Relaxed crystal structures

RbAuS3 (C2/c), relaxed in r2SCAN:
{"group": "C2/c", "cell": {"a": 6.349, "b": 12.748, "c": 7.336, "beta": 106.07}, "sites": [["Rb", "4e", 0, 0.1474, 0.25], ["Au", "4e", 0, 0.4211, 0.25], ["S", "4e", 0, 0.8145, 0.25], ["S", "8f", 0.2556, 0.4117, 0.0826]]}

PrSiS3 (P21/c), relaxed in r2SCAN:
{"group": "P2_1/c", "cell": {"a": 6.639, "b": 7.534, "c": 11.083, "beta": 124.18}, "sites": [["Pr", "4e", 0.2114, 0.126, 0.2516], ["Si", "4e", 0.1458, 0.6027, 0.068], ["S", "4e", 0.0649, 0.1844, 0.9305], ["S", "4e", 0.2877, 0.6844, 0.9469], ["S", "4e", 0.4058, 0.0129, 0.7706]]}
